Relaxed point defects in InAl2N3 (Cmc21)

Each is one defect in a periodic cell, named by the atoms that it adds and removes. Nearby atoms may have rearranged, and its site needn't be the most stable one. Unless it was free, the lattice is the bulk crystal's, which may come from another functional.

Co in place of one Al atom (Al23CoIn12N36, atomic moments summing to 3.6 μB), relaxed in r2SCAN:
72
Lattice="9.7598 0 0 0 0 10.3981 4.8799 -8.4178 5.1991" pbc="T T T"
N 3.075 -0.836 0.68
N 6.688 -0.831 0.676
In 4.88 -3.807 2.604
Al 8.087 -3.72 2.573
Al 11.438 -3.722 2.572
In 9.761 -1.019 2.597
Al 3.209 -0.917 2.572
Al 6.554 -0.916 2.57
N 9.762 -4.477 3.014
N 4.882 -1.679 3.014
N 3.073 -4.782 3.275
N 6.69 -4.776 3.272
N 1.814 -1.974 3.277
N 7.948 -1.975 3.278
Al 8.084 -7.511 5.166
Al 11.429 -7.502 5.166
In 4.863 -7.423 5.193
Al 3.203 -4.692 5.167
Al 6.55 -4.686 5.165
In 9.76 -4.61 5.198
Al 1.679 -1.887 5.17
Al 8.085 -1.886 5.169
In 4.879 -1.804 5.2
N 9.753 -6.744 5.607
N 4.877 -3.936 5.614
N 9.762 -1.13 5.607
N 6.673 -6.448 5.819
N 12.823 -6.441 5.871
N 7.952 -3.637 5.873
N 11.567 -3.636 5.875
N 3.074 -0.838 5.885
N 6.687 -0.831 5.875
In 9.755 -6.605 7.791
Co 6.547 -6.533 7.771
Al 12.934 -6.519 7.763
In 4.89 -3.821 7.799
Al 8.101 -3.707 7.764
Al 11.439 -3.717 7.769
In 9.77 -0.994 7.793
Al 3.213 -0.922 7.775
Al 6.559 -0.917 7.768
N 4.827 -7.318 8.197
N 9.767 -4.477 8.21
N 4.888 -1.683 8.214
N 7.996 -7.599 8.509
N 11.556 -7.585 8.475
N 3.074 -4.776 8.475
N 6.716 -4.735 8.505
N 1.811 -1.972 8.478
N 7.964 -1.962 8.474
Al 8.09 -7.502 10.394
Al 11.435 -7.501 10.368
In 4.888 -7.414 10.389
Al 3.205 -4.694 10.369
Al 6.558 -4.692 10.39
In 9.76 -4.609 10.398
Al 1.678 -1.89 10.37
Al 8.086 -1.887 10.368
In 4.882 -1.809 10.4
N 9.764 -6.738 10.819
N 4.878 -3.939 10.817
N 9.762 -1.134 10.81
N 6.688 -6.443 11.083
N 12.836 -6.445 11.07
N 7.958 -3.633 11.08
N 11.568 -3.638 11.076
In 9.764 -6.608 13.001
Al 6.559 -6.529 12.977
Al 12.965 -6.528 12.965
N 4.88 -7.284 13.404
N 7.96 -7.59 13.67
N 11.569 -7.586 13.672

Co in place of one Al atom (Al23CoIn12N36, charge +2), relaxed in r2SCAN:
72
Lattice="9.7598 0 0 0 0 10.3981 4.8799 -8.4178 5.1991" pbc="T T T"
N 3.077 -0.837 0.667
N 6.698 -0.83 0.669
Al 3.193 -0.944 2.535
In 4.886 -3.784 2.602
Al 8.092 -3.734 2.573
Al 11.45 -3.727 2.562
In 9.773 -1.054 2.586
Al 6.573 -0.908 2.556
N 9.771 -4.486 2.994
N 4.879 -1.624 3.014
N 3.092 -4.769 3.271
N 6.687 -4.782 3.301
N 1.815 -1.969 3.274
N 7.959 -1.975 3.268
Al 8.134 -7.524 5.187
Al 11.443 -7.503 5.164
In 4.849 -7.448 5.177
Al 3.215 -4.681 5.159
Al 6.555 -4.643 5.184
In 9.783 -4.61 5.175
Al 1.685 -1.887 5.169
Al 8.089 -1.885 5.164
In 4.886 -1.78 5.203
N 9.774 -6.738 5.634
N 4.885 -3.919 5.619
N 9.766 -1.126 5.597
N 12.85 -6.437 5.866
N 7.974 -3.639 5.869
N 11.576 -3.634 5.871
N 3.073 -0.815 5.868
N 6.7 -0.83 5.873
N 6.687 -6.444 5.955
Al 12.967 -6.477 7.74
Al 8.138 -3.727 7.737
In 9.824 -6.585 7.796
Co 6.555 -6.528 7.772
In 4.852 -3.774 7.783
Al 11.445 -3.712 7.761
In 9.756 -1.017 7.795
Al 3.2 -0.906 7.773
Al 6.562 -0.915 7.763
N 4.973 -7.241 8.197
N 9.779 -4.485 8.219
N 4.883 -1.667 8.207
N 7.9 -7.533 8.441
N 6.7 -4.858 8.449
N 11.63 -7.582 8.471
N 3.09 -4.767 8.473
N 1.807 -1.967 8.467
N 7.938 -2.007 8.476
Al 8.077 -7.481 10.41
Al 11.459 -7.504 10.368
Al 3.217 -4.688 10.368
Al 6.56 -4.713 10.418
In 9.78 -4.603 10.406
Al 1.682 -1.895 10.356
Al 8.08 -1.901 10.369
In 4.896 -1.8 10.391
In 4.891 -7.422 10.47
N 9.766 -6.749 10.769
N 4.9 -3.929 10.795
N 9.763 -1.138 10.813
N 6.688 -6.445 11.101
N 12.848 -6.438 11.072
N 7.957 -3.653 11.069
N 11.583 -3.634 11.07
In 9.772 -6.616 12.983
Al 6.559 -6.527 12.992
Al 12.969 -6.518 12.972
N 4.886 -7.296 13.412
N 7.957 -7.573 13.702
N 11.575 -7.582 13.67

Co in place of one Al atom (Al23CoIn12N36, charge +4, atomic moments summing to 1.6 μB), relaxed in r2SCAN:
72
Lattice="9.7598 0 0 0 0 10.3981 4.8799 -8.4178 5.1991" pbc="T T T"
N 3.065 -0.84 0.666
N 6.691 -0.834 0.67
Al 3.184 -0.967 2.527
In 4.875 -3.789 2.599
Al 8.08 -3.742 2.57
Al 11.445 -3.731 2.56
In 9.759 -1.087 2.586
Al 6.564 -0.914 2.555
N 9.763 -4.489 2.983
N 4.869 -1.626 3.012
N 3.087 -4.767 3.277
N 6.676 -4.784 3.309
N 1.806 -1.969 3.279
N 7.947 -1.983 3.27
In 4.824 -7.465 5.157
Al 8.144 -7.538 5.181
Al 11.442 -7.512 5.168
Al 3.21 -4.68 5.164
Al 6.547 -4.62 5.182
In 9.779 -4.609 5.171
Al 1.678 -1.889 5.172
Al 8.078 -1.885 5.164
In 4.877 -1.776 5.203
N 9.769 -6.736 5.637
N 4.879 -3.918 5.637
N 9.754 -1.132 5.595
N 12.851 -6.439 5.873
N 7.972 -3.645 5.872
N 11.569 -3.638 5.871
N 3.064 -0.817 5.867
N 6.689 -0.833 5.875
N 6.678 -6.449 5.99
Al 12.947 -6.471 7.742
Al 8.143 -3.72 7.734
In 9.834 -6.582 7.806
Co 6.544 -6.527 7.773
In 4.826 -3.759 7.797
Al 11.439 -3.713 7.76
In 9.746 -1.028 7.799
Al 3.185 -0.906 7.774
Al 6.55 -0.918 7.765
N 4.995 -7.229 8.187
N 9.772 -4.489 8.224
N 4.869 -1.661 8.213
N 7.868 -7.524 8.421
N 6.696 -4.884 8.442
N 11.631 -7.589 8.469
N 3.082 -4.77 8.477
N 1.797 -1.971 8.466
N 7.925 -2.01 8.478
Al 8.064 -7.486 10.429
Al 11.453 -7.509 10.365
Al 3.206 -4.691 10.368
Al 6.547 -4.718 10.437
In 9.774 -4.603 10.414
Al 1.672 -1.899 10.353
Al 8.066 -1.906 10.37
In 4.894 -1.803 10.399
In 4.878 -7.43 10.519
N 9.753 -6.751 10.747
N 4.89 -3.933 10.788
N 9.753 -1.139 10.818
N 6.677 -6.448 11.104
N 12.834 -6.439 11.072
N 7.949 -3.659 11.062
N 11.576 -3.633 11.072
In 9.763 -6.619 12.976
Al 6.55 -6.527 12.998
Al 12.953 -6.516 12.973
N 4.875 -7.3 13.402
N 7.95 -7.568 13.705
N 11.561 -7.58 13.673

Co in place of one Al atom (Al23CoIn12N36, charge -2, atomic moments summing to 2.1 μB), relaxed in r2SCAN:
72
Lattice="9.7598 0 0 0 0 10.3981 4.8799 -8.4178 5.1991" pbc="T T T"
N 3.073 -0.838 0.678
N 6.696 -0.83 0.68
In 4.881 -3.818 2.603
Al 8.088 -3.711 2.573
Al 11.436 -3.724 2.571
In 9.765 -0.993 2.601
Al 3.218 -0.923 2.574
Al 6.555 -0.917 2.573
N 9.762 -4.467 3.019
N 4.893 -1.697 3.005
N 3.062 -4.788 3.279
N 6.702 -4.773 3.259
N 1.821 -1.985 3.277
N 7.944 -1.976 3.284
Al 8.079 -7.51 5.154
Al 11.433 -7.504 5.17
In 4.885 -7.409 5.228
Al 3.2 -4.698 5.169
Al 6.557 -4.7 5.153
In 9.75 -4.613 5.211
Al 1.679 -1.89 5.167
Al 8.086 -1.885 5.17
In 4.876 -1.806 5.196
N 9.757 -6.756 5.597
N 4.876 -3.946 5.594
N 9.764 -1.142 5.609
N 6.696 -6.442 5.755
N 12.808 -6.437 5.877
N 7.937 -3.626 5.879
N 11.573 -3.634 5.878
N 3.065 -0.84 5.889
N 6.693 -0.826 5.878
In 9.722 -6.611 7.794
Co 6.566 -6.517 7.761
Al 12.928 -6.533 7.772
In 4.9 -3.833 7.794
Al 8.081 -3.698 7.773
Al 11.439 -3.718 7.769
In 9.777 -0.978 7.796
Al 3.214 -0.925 7.771
Al 6.56 -0.914 7.77
N 4.792 -7.322 8.213
N 9.762 -4.462 8.199
N 4.888 -1.672 8.206
N 8.029 -7.652 8.525
N 11.541 -7.589 8.48
N 3.063 -4.781 8.479
N 6.707 -4.677 8.525
N 1.821 -1.977 8.482
N 7.97 -1.945 8.475
Al 8.092 -7.506 10.378
Al 11.431 -7.498 10.369
In 4.891 -7.408 10.366
Al 3.201 -4.701 10.37
Al 6.558 -4.687 10.378
In 9.75 -4.612 10.39
Al 1.679 -1.892 10.372
Al 8.092 -1.884 10.367
In 4.884 -1.819 10.395
N 9.764 -6.742 10.831
N 4.87 -3.951 10.822
N 9.766 -1.143 10.806
N 6.699 -6.437 11.085
N 12.822 -6.442 11.081
N 7.952 -3.621 11.09
N 11.57 -3.638 11.078
In 9.765 -6.604 13.007
Al 6.561 -6.528 12.976
Al 12.967 -6.532 12.968
N 4.881 -7.27 13.411
N 7.962 -7.598 13.656
N 11.577 -7.589 13.679

Co in place of one Al atom (Al23CoIn12N36, charge -1, atomic moments summing to 2.8 μB), loosely relaxed in r2SCAN:
72
Lattice="9.7598 0 0 0 0 10.3981 4.8799 -8.4178 5.1991" pbc="T T T"
N 3.081 -0.84 0.675
N 6.689 -0.833 0.678
In 4.88 -3.821 2.602
Al 8.09 -3.713 2.572
Al 11.434 -3.724 2.571
In 9.765 -0.994 2.602
Al 3.218 -0.926 2.573
Al 6.553 -0.918 2.574
N 9.761 -4.476 3.022
N 4.891 -1.704 3.01
N 3.067 -4.785 3.277
N 6.695 -4.77 3.257
N 1.812 -1.982 3.276
N 7.951 -1.973 3.282
Al 8.081 -7.507 5.154
Al 11.432 -7.502 5.171
In 4.886 -7.407 5.226
Al 3.201 -4.697 5.17
Al 6.557 -4.697 5.154
In 9.752 -4.612 5.208
Al 1.677 -1.888 5.168
Al 8.087 -1.882 5.17
In 4.877 -1.807 5.197
N 9.757 -6.746 5.603
N 4.877 -3.94 5.603
N 9.765 -1.131 5.615
N 6.694 -6.442 5.759
N 12.817 -6.441 5.875
N 7.948 -3.631 5.875
N 11.565 -3.638 5.875
N 3.074 -0.844 5.886
N 6.685 -0.83 5.876
In 9.722 -6.614 7.795
Co 6.567 -6.524 7.763
Al 12.929 -6.533 7.772
In 4.899 -3.835 7.797
Al 8.085 -3.699 7.773
Al 11.438 -3.719 7.77
In 9.775 -0.979 7.798
Al 3.214 -0.926 7.771
Al 6.557 -0.915 7.771
N 4.791 -7.327 8.218
N 9.762 -4.472 8.204
N 4.886 -1.68 8.21
N 8.029 -7.651 8.523
N 11.535 -7.586 8.478
N 3.067 -4.778 8.477
N 6.703 -4.678 8.52
N 1.812 -1.974 8.478
N 7.973 -1.944 8.473
Al 8.094 -7.505 10.38
Al 11.431 -7.497 10.37
In 4.891 -7.405 10.367
Al 3.202 -4.699 10.371
Al 6.559 -4.685 10.378
In 9.752 -4.611 10.39
Al 1.677 -1.889 10.372
Al 8.092 -1.882 10.367
In 4.885 -1.819 10.394
N 9.765 -6.734 10.834
N 4.872 -3.944 10.825
N 9.765 -1.133 10.812
N 6.694 -6.44 11.08
N 12.83 -6.446 11.077
N 7.962 -3.625 11.084
N 11.563 -3.64 11.074
In 9.765 -6.606 13.007
Al 6.559 -6.529 12.975
Al 12.968 -6.532 12.968
N 4.88 -7.278 13.413
N 7.964 -7.595 13.655
N 11.569 -7.586 13.677

Co in place of one Al atom (Al23CoIn12N36, charge +1, atomic moments summing to 4.4 μB), relaxed in r2SCAN:
72
Lattice="9.7598 0 0 0 0 10.3981 4.8799 -8.4178 5.1991" pbc="T T T"
N 3.075 -0.836 0.674
N 6.689 -0.832 0.675
In 4.879 -3.804 2.6
Al 8.086 -3.724 2.571
Al 11.439 -3.726 2.568
In 9.762 -1.032 2.598
Al 3.206 -0.943 2.556
Al 6.556 -0.917 2.566
N 9.762 -4.48 3.006
N 4.881 -1.67 3.013
N 3.077 -4.778 3.276
N 6.687 -4.779 3.281
N 1.81 -1.973 3.277
N 7.95 -1.975 3.276
Al 8.112 -7.52 5.165
Al 11.434 -7.505 5.167
In 4.853 -7.433 5.184
Al 3.205 -4.691 5.167
Al 6.553 -4.665 5.165
In 9.767 -4.608 5.188
Al 1.678 -1.89 5.171
Al 8.082 -1.885 5.168
In 4.88 -1.799 5.2
N 9.761 -6.74 5.62
N 4.88 -3.936 5.616
N 9.76 -1.132 5.604
N 6.688 -6.446 5.867
N 12.834 -6.443 5.876
N 7.957 -3.639 5.875
N 11.568 -3.638 5.876
N 3.071 -0.831 5.876
N 6.688 -0.832 5.875
In 9.781 -6.595 7.794
Co 6.553 -6.529 7.767
Al 12.941 -6.511 7.762
In 4.857 -3.794 7.79
Al 8.108 -3.71 7.758
Al 11.434 -3.717 7.768
In 9.763 -1.005 7.794
Al 3.205 -0.917 7.772
Al 6.557 -0.916 7.767
N 4.873 -7.287 8.218
N 9.762 -4.48 8.217
N 4.882 -1.675 8.212
N 7.961 -7.593 8.478
N 11.573 -7.587 8.474
N 3.073 -4.777 8.476
N 6.689 -4.769 8.481
N 1.807 -1.971 8.474
N 7.953 -1.976 8.476
Al 8.083 -7.498 10.399
Al 11.437 -7.504 10.369
In 4.88 -7.42 10.437
Al 3.204 -4.694 10.37
Al 6.554 -4.697 10.4
In 9.764 -4.607 10.405
Al 1.677 -1.891 10.366
Al 8.082 -1.89 10.369
In 4.886 -1.808 10.396
N 9.759 -6.743 10.8
N 4.881 -3.939 10.807
N 9.761 -1.13 10.817
N 6.686 -6.444 11.083
N 12.832 -6.444 11.073
N 7.953 -3.639 11.074
N 11.57 -3.636 11.075
In 9.766 -6.61 12.993
Al 6.559 -6.528 12.978
Al 12.962 -6.525 12.969
N 4.882 -7.287 13.406
N 7.957 -7.583 13.678
N 11.568 -7.585 13.674

Co in place of one Al atom (Al23CoIn12N36, charge +3, atomic moments summing to 0.8 μB), relaxed in r2SCAN:
72
Lattice="9.7598 0 0 0 0 10.3981 4.8799 -8.4178 5.1991" pbc="T T T"
N 3.079 -0.837 0.667
N 6.701 -0.827 0.669
Al 3.195 -0.956 2.529
In 4.884 -3.783 2.599
Al 8.09 -3.738 2.571
Al 11.453 -3.731 2.559
In 9.772 -1.075 2.583
Al 6.573 -0.908 2.555
N 9.771 -4.487 2.985
N 4.879 -1.621 3.015
N 3.096 -4.767 3.275
N 6.682 -4.781 3.303
N 1.817 -1.969 3.274
N 7.957 -1.978 3.265
In 4.84 -7.456 5.158
Al 8.145 -7.531 5.187
Al 11.445 -7.505 5.163
Al 3.218 -4.677 5.161
Al 6.549 -4.629 5.18
In 9.783 -4.611 5.168
Al 1.688 -1.89 5.168
Al 8.083 -1.886 5.16
In 4.885 -1.775 5.205
N 9.778 -6.737 5.639
N 4.885 -3.915 5.629
N 9.763 -1.132 5.59
N 12.86 -6.435 5.874
N 7.975 -3.644 5.867
N 11.574 -3.638 5.87
N 3.07 -0.817 5.87
N 6.699 -0.831 5.872
N 6.687 -6.441 5.975
Al 12.959 -6.468 7.747
Al 8.148 -3.72 7.731
In 9.835 -6.584 7.795
Co 6.554 -6.528 7.775
In 4.837 -3.759 7.787
Al 11.444 -3.711 7.76
In 9.756 -1.024 7.795
Al 3.2 -0.904 7.774
Al 6.561 -0.913 7.762
N 4.992 -7.24 8.183
N 9.778 -4.488 8.223
N 4.883 -1.663 8.21
N 7.885 -7.523 8.44
N 6.71 -4.874 8.44
N 11.637 -7.583 8.473
N 3.089 -4.763 8.475
N 1.808 -1.968 8.466
N 7.935 -2.008 8.476
Al 8.07 -7.487 10.426
Al 11.459 -7.506 10.369
Al 3.215 -4.685 10.369
Al 6.552 -4.712 10.429
In 9.784 -4.603 10.409
Al 1.686 -1.895 10.355
Al 8.077 -1.9 10.368
In 4.9 -1.795 10.391
In 4.884 -7.427 10.504
N 9.759 -6.751 10.757
N 4.898 -3.925 10.79
N 9.765 -1.134 10.81
N 6.683 -6.443 11.101
N 12.845 -6.435 11.07
N 7.957 -3.655 11.06
N 11.582 -3.632 11.069
In 9.774 -6.617 12.986
Al 6.563 -6.524 12.996
Al 12.966 -6.515 12.97
N 4.887 -7.297 13.401
N 7.958 -7.57 13.706
N 11.578 -7.58 13.67

One N vacancy (Al32In16N47, net moment 1 μB), relaxed in r2SCAN:
95
Lattice="0 11.2237 0 9.7598 -5.6119 0 -9.7598 11.2237 -10.3981" pbc="T T T"
In 0 6.559 -10.38
In 0 12.228 -10.395
N 0 15.64 -10.075
N 0 10.097 -9.962
N -4.886 12.893 -9.974
N -4.874 18.505 -9.974
N -1.791 7.583 -9.692
N -6.688 10.383 -9.725
N -3.075 10.381 -9.718
N -7.969 13.195 -9.692
N -1.816 13.183 -9.719
N -6.685 15.993 -9.718
N -3.071 15.995 -9.725
N -7.943 18.795 -9.719
In 0 4.734 -7.845
In -4.906 7.425 -7.793
Al -1.772 7.534 -7.817
Al 1.772 7.534 -7.817
In 0 10.229 -7.788
Al -6.571 10.297 -7.83
Al -3.215 10.318 -7.827
In -4.854 13.036 -7.793
Al -1.663 13.123 -7.827
Al 1.663 13.123 -7.827
Al -6.545 15.93 -7.827
Al -3.189 15.908 -7.83
N -4.884 9.552 -7.381
N 0 12.345 -7.376
N -4.875 15.164 -7.381
N 1.792 3.642 -7.13
N -3.087 6.439 -7.11
N -1.813 9.258 -7.112
N 1.813 9.258 -7.112
N -6.673 12.051 -7.11
N -3.064 12.059 -7.117
N 3.064 12.059 -7.117
N -1.792 14.865 -7.13
In 0 6.683 -5.397
Al 1.66 3.739 -5.241
In 4.879 3.808 -5.193
Al -3.207 6.527 -5.206
Al 3.207 6.527 -5.206
Al -1.674 9.33 -5.204
Al 1.674 9.33 -5.204
In 4.881 9.42 -5.193
Al -3.195 12.149 -5.221
Al 3.195 12.149 -5.221
In 0 12.223 -5.189
Al -1.66 14.963 -5.241
N 4.873 1.678 -4.784
N 0 4.534 -4.805
N 4.887 7.289 -4.784
N 0 10.096 -4.771
N 1.797 1.986 -4.518
N -3.074 4.775 -4.521
N 3.074 4.775 -4.521
N -1.821 7.585 -4.514
N 1.821 7.585 -4.514
N -3.075 10.399 -4.523
N 3.075 10.399 -4.523
N -1.797 13.21 -4.518
Al 6.561 -0.921 -2.626
In 4.881 1.806 -2.599
Al 1.666 1.895 -2.623
In 0 4.645 -2.636
Al 3.199 4.69 -2.626
Al 6.552 4.697 -2.629
In 4.879 7.418 -2.599
Al -1.673 7.492 -2.635
Al 1.673 7.492 -2.635
In 0 10.212 -2.57
Al 3.208 10.309 -2.629
Al -1.666 13.119 -2.623
N 4.875 3.935 -2.183
N 0 6.751 -2.165
N 4.884 9.547 -2.183
N 0 12.351 -2.164
N 3.069 0.838 -1.916
N 6.682 0.827 -1.921
N -1.793 3.644 -1.917
N 1.793 3.644 -1.917
N 7.934 3.629 -1.938
N 3.077 6.439 -1.921
N 6.691 6.45 -1.916
N 1.826 9.24 -1.938
Al 8.097 -1.883 -0.026
In 4.88 -1.812 -0.002
Al 3.202 0.907 -0.024
Al 6.552 0.907 -0.029
Al 1.663 3.729 -0.026
Al 8.073 3.697 -0.047
In 4.879 3.8 -0.002
Al 3.208 6.519 -0.029
Al 6.558 6.519 -0.024
Al 1.686 9.309 -0.047
